Relaxed structures: Ccce AuSn4(001) on R-3m PtTe(0001)

1 cell of AuSn4(001) on 3 of PtTe(0001), with [110] along [10-10]; the film is strained by +5.0% and +0.7% in the plane and −2.7% along its normal. The learned potential PET-MAD placed the film on the substrate, for up to three pairs of terminations. DFT then relaxed up to 6 Å on each side of the interface, with the rest of the substrate held and the rest of the film rigid, and the same atoms of each slab alone.

The interface (4 Au, 12 Pt, 16 Sn and 12 Te atoms), relaxed in r2SCAN+rVV10:
44
Lattice="0 6.8589 0 -5.94 -3.4294 0 0 0 38.4" pbc="T T F"
Te -3.966 -0.003 7.015
Te -0.006 -0.003 7.015
Te -1.986 3.427 7.015
Pt -1.985 -1.146 8.249
Pt -3.965 2.284 8.249
Pt -0.005 2.284 8.249
Pt -3.964 -2.288 9.737
Pt -1.984 1.142 9.737
Pt -0.004 4.571 9.737
Te -3.964 0 10.99
Te -0.004 0 10.99
Te -1.984 3.43 10.99
Te -5.932 -1.154 13.739
Te -1.966 5.709 13.733
Te -3.951 2.292 13.752
Pt -3.95 -2.274 14.996
Pt -5.934 1.135 14.979
Pt -1.976 1.137 14.982
Pt -0.001 6.857 16.447
Pt -3.962 0.001 16.474
Pt -1.965 3.431 16.456
Te -3.94 2.275 17.734
Te -0.009 2.269 17.712
Te -1.973 5.699 17.705
Sn -1.917 1.427 20.211
Sn -5.799 2.584 20.28
Au -0.82 3.676 21.418
Sn -3.992 0.07 21.955
Sn -3.59 3.812 21.986
Sn -1.011 1.639 23.34
Sn -0.555 5.613 23.42
Au -3.743 1.894 24.177
Sn -4.962 -0.576 25.302
Sn -2.555 4.37 25.298
Sn -1.994 1.141 26.391
Sn -5.528 2.653 26.387
Au -0.791 3.61 27.421
Sn -4.047 -0.093 28.365
Sn -3.475 3.892 28.357
Sn -0.974 1.761 29.678
Sn -0.6 5.486 29.667
Au -3.76 1.905 30.307
Sn -4.825 -0.368 31.428
Sn -2.679 4.178 31.418

The strained slab of Ccce AuSn4(001) alone (4 Au and 16 Sn atoms), relaxed in r2SCAN+rVV10:
20
Lattice="0 6.8589 0 -5.94 -3.4294 0 0 0 25.6" pbc="T T F"
Sn -5.556 2.182 7.14
Sn -1.659 1.009 7.44
Au -0.778 3.448 8.4
Sn -3.572 3.608 8.931
Sn -3.938 -0.118 9.065
Sn -0.543 5.577 10.205
Sn -1.078 1.585 10.453
Au -3.807 1.876 11.228
Sn -4.968 -0.602 12.305
Sn -2.561 4.344 12.301
Sn -2 1.116 13.394
Sn -5.534 2.628 13.39
Au -0.797 3.585 14.423
Sn -4.053 -0.118 15.368
Sn -3.481 3.867 15.36
Sn -0.98 1.736 16.681
Sn -0.606 5.461 16.67
Au -3.766 1.88 17.31
Sn -4.831 -0.393 18.431
Sn -2.685 4.153 18.421
